Relaxed structures from a DFT study of interstitial Cl at the Frank partial of interstitial type in Si (Fd-3m)

They can include metastable forms and reference structures, such as a clean host or a free molecule. Learned potentials proposed many of the starting structures, and made any amorphous part.

The defect in the dipole's cell (ClSi624, charge -1), relaxed in r2SCAN:
625
Lattice="20.0514 -20.3168 -0.0005 20.2121 20.3168 -0.0013 0 0 15.3992" pbc="T T T"
Si 25.351 -12.397 0.02
Si 18.631 -9.753 0.021
Si 14.1 -9.141 0.009
Si 20.882 -9.015 0.039
Si 14.129 -6.751 0.046
Si 25.565 6.772 0.042
Si 18.809 9.019 0.036
Si 25.599 9.164 0.004
Si 21.061 9.764 0.016
Si 14.342 12.397 0.014
Si 25.365 -10.055 0.056
Si 27.652 -9.529 0.098
Si 27.646 -7.149 0.11
Si 20.907 -6.664 0.077
Si 29.912 -6.563 0.117
Si 23.186 -5.986 0.093
Si 16.361 -5.886 0.068
Si 23.224 -3.612 0.13
Si 16.38 -3.508 0.117
Si 11.806 -2.799 0.121
Si 18.655 -2.735 0.124
Si 21.033 2.744 0.122
Si 27.84 2.836 0.112
Si 23.307 3.519 0.111
Si 16.453 3.608 0.136
Si 23.333 5.899 0.064
Si 16.5 5.982 0.096
Si 9.776 6.561 0.129
Si 18.779 6.668 0.075
Si 12.041 7.144 0.115
Si 12.039 9.525 0.096
Si 14.325 10.054 0.054
Si 29.927 -4.163 0.151
Si 25.509 -2.92 0.15
Si 25.504 -0.502 0.241
Si 18.708 -0.365 0.186
Si 20.981 0.373 0.181
Si 14.167 2.901 0.165
Si 9.757 4.166 0.176
Si 14.179 0.483 0.279
Cl 30.643 1.234 0.349
Si 11.921 -0.288 0.424
Si 27.749 0.294 0.364
Si 8.307 -1.34 1.474
Si 6.019 -1.139 1.6
Si 19.744 -19.144 1.748
Si 35.793 -1.939 1.728
Si 33.664 -1.098 1.671
Si 5.96 1.123 1.658
Si 33.886 1.154 1.677
Si 3.851 1.954 1.741
Si 37.808 1.988 1.733
Si 22.092 18.345 1.732
Si 17.547 -15.985 1.845
Si 6.406 -4.774 1.842
Si 8.521 -3.635 1.844
Si 22.144 16.002 1.835
Si 19.944 19.159 1.751
Si 24.114 -16.063 1.872
Si 19.746 -15.199 1.859
Si 26.438 -13.254 1.944
Si 13.082 -13.121 1.893
Si 19.741 -12.866 1.902
Si 15.265 -12.184 1.902
Si 21.979 -12.144 1.921
Si 15.263 -9.834 1.934
Si 10.8 -9.555 1.899
Si 10.87 -7.184 1.891
Si 33.336 -4.743 1.897
Si 35.629 -4.245 1.864
Si 6.36 4.738 1.899
Si 33.338 4.888 1.878
Si 28.822 7.216 1.9
Si 22.211 9.024 1.944
Si 28.899 9.589 1.897
Si 24.442 9.876 1.926
Si 17.716 12.152 1.915
Si 24.454 12.235 1.887
Si 19.953 12.879 1.895
Si 13.252 13.249 1.941
Si 26.638 13.215 1.869
Si 19.947 15.211 1.851
Si 28.737 -10.444 2.026
Si 22.001 -9.808 1.961
Si 24.28 -9.184 1.982
Si 17.493 -8.999 1.951
Si 30.998 -7.496 2.029
Si 24.303 -6.82 2.015
Si 17.512 -6.64 1.989
Si 26.587 -6.203 2.038
Si 12.976 -6.007 1.974
Si 19.773 -5.878 2.005
Si 12.975 -3.578 2.036
Si 19.806 -3.517 2.045
Si 15.229 -2.722 2.049
Si 24.454 2.731 2.044
Si 19.883 3.528 2.043
Si 26.696 3.606 2.039
Si 31.193 3.894 1.981
Si 19.922 5.891 2.003
Si 26.716 6.033 1.973
Si 13.109 6.21 2.043
Si 22.185 6.661 1.985
Si 15.391 6.828 2.017
Si 8.691 7.494 2.039
Si 15.416 9.19 1.981
Si 17.693 9.817 1.957
Si 10.953 10.441 2.023
Si 26.626 -3.793 2.068
Si 28.912 -3.138 2.118
Si 22.092 -2.794 2.059
Si 22.125 -0.419 2.108
Si 17.571 0.427 2.119
Si 17.597 2.802 2.063
Si 10.792 3.158 2.135
Si 13.07 3.805 2.08
Si 15.308 -0.33 2.175
Si 24.393 0.335 2.152
Si 31.753 1.663 2.159
Si 28.823 -0.685 2.387
Si 10.881 0.723 2.424
Si 8.833 -0.069 3.336
Si 5.043 -1.933 3.546
Si 30.834 0.05 3.494
Si 32.527 -1.589 3.625
Si 2.887 -1.163 3.647
Si 7.16 1.594 3.577
Si 34.772 1.969 3.637
Si 20.762 -18.341 3.68
Si 36.831 -1.144 3.653
Si 2.848 1.152 3.663
Si 36.897 1.17 3.694
Si 18.922 18.35 3.672
Si 20.825 -15.998 3.779
Si 23.043 -15.263 3.799
Si 16.471 -15.205 3.784
Si 16.421 -12.882 3.823
Si 23.071 -12.949 3.843
Si 18.637 -12.087 3.834
Si 11.945 -10.196 3.833
Si 9.719 -6.534 3.806
Si 5.2 -4.223 3.758
Si 9.745 -4.148 3.792
Si 32.247 -3.882 3.818
Si 7.444 3.88 3.82
Si 34.516 4.259 3.784
Si 32.096 7.765 3.82
Si 27.75 10.245 3.823
Si 21.068 12.107 3.824
Si 27.809 12.607 3.799
Si 23.285 12.91 3.808
Si 16.622 12.958 3.836
Si 23.243 15.233 3.765
Si 16.652 15.273 3.793
Si 18.872 16.007 3.773
Si 25.353 -12.394 3.869
Si 25.368 -10.051 3.905
Si 18.639 -9.747 3.872
Si 27.654 -9.523 3.947
Si 14.101 -9.134 3.863
Si 20.889 -9.007 3.889
Si 14.13 -6.745 3.898
Si 20.915 -6.657 3.926
Si 23.195 -5.974 3.943
Si 16.362 -5.883 3.919
Si 29.896 4.272 3.88
Si 23.333 5.9 3.913
Si 16.5 5.982 3.945
Si 29.95 6.635 3.851
Si 18.779 6.668 3.924
Si 25.563 6.775 3.894
Si 18.809 9.019 3.885
Si 25.598 9.167 3.855
Si 12.04 9.525 3.945
Si 21.061 9.765 3.865
Si 14.326 10.053 3.904
Si 14.342 12.395 3.866
Si 27.651 -7.141 3.96
Si 29.915 -6.559 3.968
Si 29.933 -4.161 4.01
Si 23.238 -3.599 3.979
Si 16.381 -3.506 3.967
Si 25.526 -2.892 4.003
Si 11.806 -2.799 3.97
Si 18.656 -2.734 3.973
Si 18.711 -0.364 4.034
Si 20.985 0.374 4.027
Si 21.032 2.745 3.972
Si 27.881 2.835 3.969
Si 14.167 2.901 4.014
Si 23.306 3.519 3.963
Si 16.453 3.608 3.985
Si 9.757 4.165 4.025
Si 9.776 6.561 3.979
Si 12.041 7.144 3.964
Si 25.517 -0.474 4.11
Si 14.177 0.483 4.128
Si 27.776 0.311 4.25
Si 11.92 -0.288 4.274
Si 8.307 -1.339 5.323
Si 6.02 -1.139 5.449
Si 31.393 1.376 5.397
Si 33.757 -1.104 5.53
Si 5.957 1.123 5.506
Si 33.688 1.158 5.474
Si 19.791 -19.15 5.62
Si 35.86 -1.946 5.593
Si 3.848 1.954 5.59
Si 37.872 1.992 5.621
Si 22.091 18.342 5.579
Si 19.943 19.155 5.595
Si 24.114 -16.062 5.721
Si 17.563 -15.982 5.701
Si 19.757 -15.195 5.713
Si 13.058 -13.182 5.733
Si 15.244 -12.211 5.749
Si 10.868 -7.177 5.745
Si 6.406 -4.774 5.692
Si 33.336 -4.737 5.744
Si 35.632 -4.246 5.716
Si 8.521 -3.634 5.695
Si 31.166 3.681 5.725
Si 6.36 4.739 5.748
Si 33.29 4.806 5.709
Si 24.455 12.236 5.738
Si 19.954 12.878 5.745
Si 26.639 13.215 5.721
Si 19.95 15.21 5.703
Si 22.147 16 5.685
Si 26.439 -13.253 5.793
Si 19.748 -12.863 5.755
Si 21.984 -12.142 5.772
Si 15.255 -9.852 5.783
Si 22.003 -9.807 5.811
Si 10.797 -9.544 5.756
Si 24.28 -9.184 5.832
Si 17.487 -9.008 5.8
Si 17.509 -6.647 5.839
Si 12.975 -6.004 5.827
Si 26.714 6.037 5.826
Si 22.184 6.661 5.834
Si 28.799 7.258 5.777
Si 22.211 9.024 5.794
Si 15.417 9.189 5.83
Si 28.887 9.617 5.763
Si 17.693 9.817 5.806
Si 24.441 9.877 5.777
Si 17.716 12.153 5.764
Si 13.255 13.254 5.789
Si 28.739 -10.442 5.875
Si 31.002 -7.494 5.878
Si 24.302 -6.821 5.865
Si 26.583 -6.205 5.887
Si 19.772 -5.881 5.854
Si 26.619 -3.798 5.918
Si 12.974 -3.576 5.887
Si 19.806 -3.518 5.893
Si 22.092 -2.793 5.906
Si 15.228 -2.721 5.899
Si 24.458 2.736 5.894
Si 17.596 2.802 5.912
Si 19.881 3.528 5.893
Si 26.707 3.604 5.886
Si 13.07 3.804 5.929
Si 19.921 5.891 5.852
Si 13.11 6.209 5.892
Si 15.391 6.827 5.866
Si 8.692 7.496 5.888
Si 10.955 10.443 5.873
Si 28.897 -3.15 5.969
Si 22.118 -0.418 5.96
Si 15.307 -0.33 6.024
Si 24.381 0.342 6.006
Si 17.57 0.427 5.965
Si 10.792 3.158 5.985
Si 28.805 -0.708 6.256
Si 10.88 0.722 6.275
Si 8.831 -0.069 7.187
Si 30.852 0.066 7.199
Si 5.045 -1.935 7.396
Si 32.536 -1.587 7.435
Si 7.156 1.594 7.427
Si 34.673 1.957 7.414
Si 20.79 -18.342 7.547
Si 2.89 -1.165 7.495
Si 36.86 -1.14 7.515
Si 2.869 1.149 7.523
Si 36.824 1.175 7.505
Si 18.943 18.351 7.531
Si 20.831 -15.998 7.632
Si 16.456 -15.215 7.628
Si 5.202 -4.224 7.609
Si 9.745 -4.144 7.644
Si 34.497 4.246 7.62
Si 23.245 15.234 7.617
Si 16.653 15.27 7.643
Si 18.871 16.008 7.623
Si 23.047 -15.262 7.651
Si 16.412 -12.892 7.668
Si 23.073 -12.948 7.694
Si 25.354 -12.394 7.719
Si 18.629 -12.093 7.682
Si 11.945 -10.213 7.677
Si 18.634 -9.752 7.721
Si 14.098 -9.142 7.71
Si 20.885 -9.011 7.738
Si 14.128 -6.751 7.747
Si 9.718 -6.528 7.66
Si 32.248 -3.876 7.662
Si 7.443 3.88 7.67
Si 29.932 4.186 7.663
Si 29.97 6.572 7.667
Si 25.559 6.774 7.747
Si 32.094 7.742 7.659
Si 18.81 9.019 7.734
Si 25.596 9.167 7.707
Si 21.061 9.764 7.716
Si 27.742 10.259 7.686
Si 21.069 12.106 7.674
Si 14.344 12.396 7.713
Si 27.805 12.618 7.658
Si 23.285 12.911 7.659
Si 16.624 12.955 7.686
Si 25.368 -10.052 7.754
Si 27.654 -9.525 7.795
Si 27.65 -7.144 7.807
Si 20.911 -6.661 7.775
Si 29.916 -6.562 7.817
Si 23.19 -5.978 7.792
Si 16.36 -5.887 7.767
Si 23.231 -3.604 7.828
Si 16.379 -3.509 7.816
Si 11.805 -2.797 7.822
Si 18.653 -2.736 7.821
Si 21.03 2.745 7.821
Si 27.879 2.818 7.816
Si 23.304 3.521 7.811
Si 16.452 3.607 7.834
Si 23.329 5.901 7.765
Si 16.5 5.981 7.794
Si 9.776 6.56 7.827
Si 18.78 6.668 7.774
Si 12.041 7.142 7.813
Si 12.04 9.523 7.794
Si 14.326 10.053 7.752
Si 29.933 -4.166 7.854
Si 25.515 -2.897 7.851
Si 18.703 -0.365 7.882
Si 20.972 0.373 7.874
Si 14.167 2.901 7.864
Si 9.757 4.165 7.875
Si 25.498 -0.479 7.958
Si 14.179 0.483 7.977
Si 11.921 -0.287 8.124
Si 27.751 0.301 8.092
Si 31.407 1.376 9.107
Si 8.303 -1.339 9.176
Si 6.015 -1.138 9.302
Si 33.69 1.156 9.308
Si 35.855 -1.949 9.434
Si 33.75 -1.107 9.354
Si 5.965 1.123 9.363
Si 3.857 1.953 9.45
Si 37.825 1.987 9.439
Si 22.103 18.344 9.432
Si 19.959 19.158 9.449
Si 19.758 -19.147 9.455
Si 17.551 -15.987 9.545
Si 6.405 -4.771 9.548
Si 8.52 -3.633 9.547
Si 22.147 16.001 9.535
Si 24.115 -16.062 9.573
Si 19.748 -15.2 9.56
Si 26.439 -13.255 9.643
Si 13.052 -13.192 9.578
Si 19.741 -12.869 9.602
Si 15.238 -12.218 9.596
Si 21.978 -12.147 9.621
Si 15.251 -9.859 9.631
Si 10.797 -9.556 9.6
Si 17.483 -9.013 9.649
Si 10.87 -7.185 9.592
Si 33.332 -4.739 9.587
Si 35.629 -4.249 9.564
Si 31.165 3.657 9.552
Si 6.36 4.737 9.599
Si 33.282 4.796 9.55
Si 28.818 7.214 9.601
Si 22.209 9.025 9.646
Si 28.897 9.586 9.6
Si 24.439 9.878 9.628
Si 17.719 12.15 9.613
Si 24.453 12.238 9.589
Si 19.955 12.877 9.595
Si 26.636 13.219 9.578
Si 13.254 13.252 9.635
Si 19.951 15.21 9.551
Si 28.738 -10.446 9.723
Si 21.998 -9.812 9.66
Si 24.275 -9.191 9.681
Si 31.001 -7.502 9.724
Si 24.295 -6.829 9.713
Si 17.505 -6.651 9.688
Si 26.576 -6.217 9.734
Si 12.976 -6.007 9.675
Si 19.766 -5.885 9.703
Si 12.975 -3.578 9.736
Si 19.799 -3.523 9.742
Si 15.229 -2.723 9.748
Si 24.452 2.731 9.741
Si 19.881 3.528 9.742
Si 26.704 3.594 9.73
Si 19.921 5.892 9.703
Si 26.716 6.026 9.672
Si 13.11 6.21 9.742
Si 22.183 6.662 9.686
Si 15.391 6.825 9.715
Si 8.692 7.493 9.737
Si 15.418 9.187 9.678
Si 17.694 9.815 9.656
Si 10.955 10.437 9.721
Si 26.606 -3.813 9.764
Si 28.883 -3.168 9.806
Si 22.082 -2.798 9.754
Si 22.097 -0.423 9.804
Si 24.351 0.336 9.844
Si 17.57 0.427 9.817
Si 17.595 2.802 9.762
Si 10.792 3.158 9.835
Si 13.07 3.804 9.78
Si 15.307 -0.331 9.875
Si 28.776 -0.73 10.071
Si 10.883 0.722 10.124
Si 30.857 0.047 10.887
Si 8.835 -0.07 11.037
Si 5.041 -1.93 11.251
Si 32.534 -1.602 11.259
Si 7.165 1.594 11.281
Si 34.669 1.954 11.257
Si 20.762 -18.343 11.388
Si 2.885 -1.162 11.353
Si 36.864 -1.14 11.351
Si 2.848 1.152 11.369
Si 36.82 1.175 11.35
Si 18.946 18.351 11.375
Si 20.822 -16 11.481
Si 23.041 -15.266 11.5
Si 16.449 -15.218 11.475
Si 23.068 -12.953 11.543
Si 16.407 -12.896 11.516
Si 18.624 -12.097 11.531
Si 11.945 -10.215 11.524
Si 9.72 -6.535 11.507
Si 5.198 -4.219 11.461
Si 9.746 -4.149 11.493
Si 32.237 -3.888 11.506
Si 7.445 3.881 11.521
Si 29.93 4.166 11.498
Si 34.49 4.243 11.465
Si 29.975 6.556 11.511
Si 32.091 7.739 11.503
Si 27.753 10.237 11.528
Si 21.067 12.107 11.526
Si 27.811 12.601 11.503
Si 23.283 12.912 11.51
Si 16.625 12.952 11.534
Si 23.242 15.235 11.468
Si 16.656 15.266 11.488
Si 18.872 16.008 11.471
Si 25.35 -12.4 11.568
Si 25.363 -10.058 11.603
Si 18.63 -9.756 11.57
Si 27.65 -9.534 11.644
Si 14.097 -9.144 11.559
Si 20.88 -9.017 11.588
Si 14.129 -6.753 11.596
Si 20.904 -6.667 11.624
Si 23.182 -5.989 11.64
Si 16.36 -5.887 11.617
Si 23.333 5.899 11.614
Si 16.499 5.982 11.645
Si 18.779 6.668 11.625
Si 25.564 6.774 11.591
Si 18.809 9.019 11.586
Si 25.598 9.165 11.554
Si 12.04 9.524 11.645
Si 21.06 9.765 11.567
Si 14.327 10.048 11.6
Si 14.346 12.389 11.556
Si 27.643 -7.156 11.655
Si 29.911 -6.578 11.661
Si 29.919 -4.187 11.691
Si 23.217 -3.615 11.675
Si 16.379 -3.509 11.666
Si 25.499 -2.918 11.695
Si 11.806 -2.799 11.671
Si 18.653 -2.736 11.672
Si 18.704 -0.366 11.735
Si 20.975 0.372 11.729
Si 21.029 2.744 11.67
Si 27.87 2.806 11.662
Si 14.167 2.901 11.714
Si 23.303 3.519 11.659
Si 16.453 3.608 11.685
Si 9.758 4.166 11.725
Si 9.776 6.561 11.678
Si 12.041 7.143 11.664
Si 25.458 -0.496 11.785
Si 14.179 0.483 11.828
Si 27.694 0.276 11.889
Si 11.922 -0.288 11.974
Si 31.396 1.346 12.785
Si 8.308 -1.341 13.025
Si 33.666 1.139 13.137
Si 6.021 -1.138 13.151
Si 33.773 -1.124 13.174
Si 5.96 1.124 13.208
Si 19.747 -19.147 13.309
Si 35.877 -1.957 13.273
Si 3.85 1.953 13.292
Si 37.813 1.986 13.291
Si 22.088 18.345 13.288
Si 19.939 19.157 13.306
Si 24.114 -16.063 13.422
Si 17.543 -15.987 13.395
Si 19.742 -15.203 13.41
Si 13.046 -13.196 13.424
Si 15.235 -12.221 13.444
Si 10.799 -9.558 13.448
Si 10.87 -7.187 13.441
Si 6.406 -4.774 13.393
Si 33.341 -4.758 13.421
Si 35.634 -4.255 13.409
Si 8.521 -3.636 13.395
Si 31.15 3.622 13.397
Si 6.359 4.738 13.449
Si 33.265 4.787 13.391
Si 24.454 12.235 13.438
Si 19.952 12.88 13.446
Si 26.638 13.215 13.42
Si 19.947 15.213 13.403
Si 22.143 16.002 13.386
Si 26.438 -13.254 13.493
Si 19.736 -12.872 13.451
Si 21.972 -12.154 13.47
Si 15.25 -9.86 13.48
Si 21.989 -9.821 13.51
Si 24.264 -9.206 13.531
Si 17.482 -9.014 13.499
Si 17.506 -6.651 13.538
Si 12.976 -6.008 13.524
Si 26.718 6.031 13.518
Si 22.184 6.661 13.535
Si 28.832 7.198 13.454
Si 22.211 9.024 13.494
Si 15.416 9.19 13.53
Si 28.903 9.574 13.452
Si 17.693 9.817 13.507
Si 24.442 9.876 13.476
Si 17.716 12.152 13.465
Si 13.257 13.238 13.478
Si 28.737 -10.444 13.574
Si 31 -7.498 13.576
Si 24.276 -6.85 13.563
Si 26.553 -6.253 13.584
Si 19.768 -5.885 13.554
Si 26.562 -3.866 13.611
Si 12.975 -3.579 13.586
Si 19.802 -3.522 13.593
Si 28.825 -3.245 13.64
Si 22.087 -2.799 13.607
Si 15.229 -2.722 13.598
Si 24.452 2.73 13.589
Si 17.596 2.802 13.613
Si 19.882 3.528 13.593
Si 26.696 3.605 13.569
Si 13.071 3.804 13.63
Si 19.921 5.891 13.553
Si 13.11 6.21 13.593
Si 15.391 6.827 13.567
Si 8.691 7.494 13.588
Si 10.953 10.44 13.573
Si 22.11 -0.423 13.66
Si 15.308 -0.33 13.725
Si 24.371 0.335 13.7
Si 17.57 0.427 13.669
Si 10.793 3.159 13.685
Si 28.619 -0.836 13.834
Si 10.882 0.723 13.974
Si 30.831 -0.343 14.249
Si 8.833 -0.069 14.886
Si 5.044 -1.933 15.097
Si 32.578 -1.665 15.081
Si 7.16 1.595 15.127
Si 34.623 1.983 15.085
Si 20.767 -18.342 15.233
Si 2.889 -1.163 15.199
Si 36.825 -1.134 15.215
Si 2.852 1.151 15.216
Si 36.78 1.183 15.194
Si 18.917 18.359 15.236
Si 20.824 -15.999 15.329
Si 23.042 -15.264 15.349
Si 16.445 -15.214 15.326
Si 5.2 -4.223 15.308
Si 9.747 -4.149 15.342
Si 32.255 -3.935 15.346
Si 34.473 4.269 15.316
Si 27.81 12.605 15.348
Si 23.242 15.234 15.316
Si 16.651 15.27 15.342
Si 18.866 16.013 15.323
Si 23.069 -12.951 15.392
Si 16.407 -12.89 15.366
Si 18.626 -12.095 15.38
Si 11.946 -10.213 15.374
Si 9.72 -6.534 15.356
Si 7.444 3.881 15.37
Si 29.951 4.153 15.385
Si 29.991 6.549 15.376
Si 32.104 7.742 15.359
Si 27.752 10.242 15.371
Si 21.068 12.106 15.374
Si 23.284 12.911 15.358
Si 16.622 12.955 15.387
